Relaxed surfaces of TiSi2 (Cmcm)

Miller indices refer to the conventional cell with roughly a = 3.5 Å, b = 13.5 Å, c = 3.6 Å. A slab's termination, or an adsorbate's site, needn't be the most stable one. Unless it was free, the lattice is the bulk crystal's, which may come from another functional.

A (010) slab (8 Si and 4 Ti atoms), relaxed in r2SCAN+rVV10:
12
Lattice="3.5212 0 0 0 3.5633 0 0 0 26.5804" pbc="T T F"
Si 0 0.891 7.459
Ti 1.761 2.672 7.95
Si 1.761 0.891 9.911
Si 0 2.672 9.918
Ti 0 0.891 11.91
Si 1.761 2.672 12.501
Si 1.761 0.891 14.08
Ti 0 2.672 14.67
Si 0 0.891 16.662
Si 1.761 2.672 16.669
Ti 1.761 0.891 18.631
Si 0 2.672 19.121

A (131) slab (20 Si and 10 Ti atoms), relaxed in r2SCAN+rVV10:
30
Lattice="5.0096 0 0 -1.297 7.7068 0 0 0 23.7717" pbc="T T F"
Si 3.087 2.846 7.191
Si 4.411 0.896 7.441
Si -0.654 5.664 7.428
Si 1.848 5.676 7.445
Ti 1.916 0.351 7.508
Ti 0.599 3.306 7.727
Si 0.609 1.519 9.496
Ti 3.106 6.826 9.589
Si -0.643 4.482 9.667
Si 1.865 4.47 9.658
Ti 3.142 2.109 9.798
Si 0.599 7.255 9.859
Si 3.137 0.384 11.725
Ti 0.606 5.586 11.779
Si 4.372 3.23 11.878
Si 1.876 3.255 11.893
Ti 0.632 0.9 11.993
Si 3.11 6.102 12.046
Si -0.658 6.937 13.913
Ti 3.105 4.377 13.974
Si 1.881 2.004 14.105
Si 4.382 2.016 14.114
Ti 1.844 7.367 14.183
Si 0.628 4.966 14.276
Ti 0.638 3.18 16.045
Si 1.891 0.822 16.344
Si 4.399 0.809 16.327
Si 1.836 5.59 16.331
Ti -0.679 6.135 16.264
Si 3.161 3.64 16.58

A (021) slab (20 Si and 10 Ti atoms), relaxed in r2SCAN+rVV10:
30
Lattice="3.5212 0 0 -1.7606 7.6143 0 0 0 29.6089" pbc="T T F"
Si 0 5.157 7.371
Si 1.76 0.985 7.661
Ti 1.761 3.513 8.411
Ti 1.76 6.715 8.656
Si -0.001 1.7 9.185
Si 0 4.93 9.674
Si 0 7.173 10.446
Si 1.761 2.572 10.851
Ti 1.761 5.155 11.532
Ti 0 0.823 11.818
Si 0 3.383 12.433
Si 0 6.545 12.775
Si 1.76 1.129 13.655
Si 1.761 4.233 14.016
Ti 1.76 6.808 14.657
Ti 0 2.473 14.952
Si 0 5.048 15.593
Si 1.761 0.538 15.954
Si 1.761 2.737 16.834
Si 1.761 5.899 17.176
Ti 0 0.845 17.791
Ti 0 4.127 18.076
Si 0 6.709 18.758
Si 1.761 2.109 19.163
Si 1.76 4.352 19.935
Si 1.761 7.582 20.423
Ti 0 2.566 20.953
Ti -0.001 5.769 21.198
Si 1.761 0.682 21.948
Si 1.76 4.125 22.238

A (130) slab (20 Si and 10 Ti atoms), relaxed in r2SCAN+rVV10:
30
Lattice="3.5633 0 0 0 8.5545 0 0 0 27.1582" pbc="T T F"
Si 0.891 5.803 7.282
Si 0.891 0.535 7.377
Ti 0.891 3.239 7.655
Si 2.672 1.609 8.435
Ti 2.672 7.469 8.568
Si 2.672 4.845 8.655
Si 0.891 3.746 10.131
Ti 0.891 1.08 10.268
Si 0.891 6.81 10.258
Si 2.672 8.06 11.252
Ti 2.672 5.298 11.36
Si 2.672 2.633 11.489
Si 0.891 1.568 12.888
Ti 0.891 7.471 13.029
Si 0.891 4.67 13.098
Ti 2.672 3.115 14.13
Si 2.672 5.916 14.06
Si 2.672 0.464 14.27
Si 0.891 7.954 15.669
Ti 0.891 5.289 15.798
Si 0.891 2.527 15.906
Ti 2.672 0.952 16.89
Si 2.672 3.777 16.9
Si 2.672 6.841 17.027
Si 0.891 5.742 18.503
Ti 0.891 3.118 18.59
Si 0.891 0.423 18.723
Ti 2.672 7.347 19.503
Si 2.672 1.498 19.781
Si 2.672 4.783 19.876

A (111) slab (40 Si and 20 Ti atoms), relaxed in r2SCAN+rVV10:
60
Lattice="5.0096 0 0 2.4751 13.6893 0 0 0 27.0135" pbc="T T F"
Si 1.86 3.801 7.54
Si 4.364 3.877 7.56
Si 0.603 1.172 7.981
Si 1.866 7.934 7.994
Ti 3.137 1.741 8.329
Ti 4.373 8.414 8.314
Si 3.165 6.064 8.726
Si 4.402 13.067 8.829
Ti 5.672 5.578 8.988
Ti 6.908 12.574 9.035
Si 3.12 10.301 9.618
Si 5.644 10.298 9.592
Si 1.89 3.409 9.92
Si 4.4 3.39 9.915
Si 4.353 7.394 10.543
Si 3.133 0.604 10.594
Ti 0.657 1.228 10.714
Ti 1.876 8.05 10.665
Ti 3.149 5.141 11.422
Ti 4.399 12.02 11.384
Si 5.662 5.7 11.537
Si 6.905 12.561 11.528
Si 3.147 9.811 12.146
Si 5.648 9.825 12.148
Si 1.902 2.939 12.367
Si 4.405 2.963 12.374
Si 1.907 7.059 13.028
Si 0.665 0.215 13.065
Ti 4.412 7.619 13.111
Ti 3.177 0.786 13.172
Ti 6.902 11.529 13.842
Ti 5.667 4.696 13.902
Si 4.404 12.1 13.948
Si 3.162 5.256 13.985
Si 3.167 9.376 14.646
Si 5.674 9.352 14.639
Si 1.922 2.503 14.868
Si 4.43 2.489 14.865
Si 4.416 6.614 15.477
Si 5.649 13.443 15.485
Ti 0.67 0.295 15.629
Ti 1.92 7.174 15.592
Ti 3.193 4.264 16.349
Ti 4.413 11.086 16.3
Si 6.946 11.711 16.42
Si 5.726 4.921 16.47
Si 3.179 8.906 17.094
Si 5.679 8.925 17.099
Si 1.949 2.014 17.395
Si 4.434 2.017 17.422
Ti 4.406 6.736 18.026
Ti 5.646 13.43 17.979
Si 3.142 12.937 18.184
Si 1.904 6.251 18.288
Ti 5.706 3.901 18.699
Ti 1.932 10.573 18.684
Si 3.203 4.38 19.02
Si 4.466 11.143 19.033
Si 5.715 8.438 19.454
Si 3.209 8.513 19.474

A (151) slab (24 Si and 12 Ti atoms), relaxed in r2SCAN+rVV10:
36
Lattice="5.0096 0 0 1.1781 9.1917 0 0 0 25.5435" pbc="T T F"
Si 5.576 5.842 7.437
Ti 3.078 5.694 7.904
Si 1.826 7.99 8.176
Si 4.346 7.997 8.179
Ti 1.925 1.046 8.733
Si 4.461 1.571 8.759
Si 3.044 3.404 8.91
Ti 0.587 4.031 9.528
Si 1.836 6.327 10.048
Si 4.347 6.319 10.038
Ti 5.573 8.633 10.497
Si 0.617 1.818 10.904
Si 3.065 8.988 10.876
Ti 3.131 2.288 11.377
Si 1.852 4.57 11.833
Si 4.357 4.593 11.85
Ti 3.083 6.893 12.355
Si 5.58 7.323 12.689
Si 3.142 0.163 12.855
Ti 0.63 0.593 13.188
Si 1.86 2.915 13.711
Si 4.365 2.892 13.694
Ti 5.592 5.198 14.166
Si 3.096 5.668 14.639
Si 1.826 7.689 14.667
Ti 4.327 8.045 15.046
Si 1.876 1.158 15.495
Si 4.375 1.167 15.506
Ti 3.125 3.454 16.016
Si 0.669 4.082 16.633
Si 4.261 5.914 16.785
Ti 1.788 6.44 16.81
Si 3.065 8.687 17.368
Si 5.554 8.68 17.364
Ti 0.635 1.792 17.639
Si 3.146 1.644 18.107

A (101) slab (36 Si and 18 Ti atoms), relaxed in r2SCAN+rVV10:
54
Lattice="5.0096 0 0 0 13.4582 0 0 0 24.7185" pbc="T T F"
Si 4.39 7.525 7.261
Si 1.885 12.662 7.261
Si 4.393 3.306 7.478
Si 1.888 3.423 7.478
Ti 1.893 8.067 7.493
Ti 4.398 12.121 7.493
Si 3.197 0.886 8.314
Si 0.693 5.843 8.314
Si 0.65 10.099 8.495
Si 3.155 10.089 8.495
Ti 0.697 1.385 8.621
Ti 3.202 5.344 8.621
Si 1.927 3.352 9.884
Si 4.432 3.377 9.884
Si 1.879 7.431 9.863
Ti 4.41 8.071 9.876
Ti 1.906 12.116 9.876
Si 4.384 12.756 9.863
Si 0.685 0.796 11.118
Ti 3.18 1.385 11.091
Ti 0.675 5.344 11.091
Si 3.19 5.933 11.118
Si 0.669 10.087 11.069
Si 3.174 10.1 11.069
Si 1.931 3.374 12.359
Si 4.435 3.355 12.359
Si 4.435 7.546 12.359
Ti 1.931 8.096 12.359
Ti 4.435 12.091 12.359
Si 1.931 12.642 12.359
Si 3.176 0.796 13.6
Ti 0.682 1.385 13.628
Ti 3.186 5.344 13.628
Si 0.671 5.933 13.6
Si 0.687 10.1 13.65
Si 3.192 10.087 13.65
Si 1.934 3.352 14.834
Si 4.439 3.377 14.834
Ti 4.46 8.071 14.843
Ti 1.956 12.116 14.843
Si 1.982 7.431 14.855
Si 4.487 12.756 14.855
Ti 3.164 1.385 16.097
Ti 0.66 5.344 16.097
Si 0.707 10.089 16.223
Si 3.211 10.099 16.223
Si 0.664 0.886 16.405
Si 3.169 5.843 16.405
Si 4.478 3.306 17.241
Si 1.973 3.423 17.241
Ti 1.968 8.067 17.225
Ti 4.473 12.121 17.225
Si 4.481 7.525 17.457
Si 1.976 12.662 17.457

A (150) slab (20 Si and 10 Ti atoms), relaxed in r2SCAN+rVV10:
30
Lattice="3.5633 0 0 0 11.0804 0 0 0 24.5073" pbc="T T F"
Si 0.891 6.576 7.176
Si 2.672 2.269 7.514
Ti 2.672 4.799 7.981
Ti 0.891 9.188 8.158
Si 0.891 0.773 8.34
Si 2.672 7.414 8.442
Si 0.891 3.621 9.296
Si 2.672 10.458 9.553
Ti 2.672 1.945 10.13
Ti 0.891 6.468 10.12
Si 2.672 4.661 10.621
Si 0.891 9.067 10.686
Si 0.891 0.889 11.638
Si 2.672 7.625 11.718
Ti 0.891 3.658 12.207
Ti 2.672 10.22 12.301
Si 0.891 6.253 12.789
Si 2.672 1.909 12.869
Si 2.672 4.811 13.822
Si 0.891 9.217 13.886
Ti 0.891 0.852 14.377
Ti 2.672 7.41 14.387
Si 0.891 3.42 14.954
Si 2.672 10.257 15.211
Si 0.891 6.464 16.066
Si 2.672 2.024 16.167
Ti 2.672 4.69 16.349
Ti 0.891 9.079 16.526
Si 0.891 0.529 16.994
Si 2.672 7.302 17.331
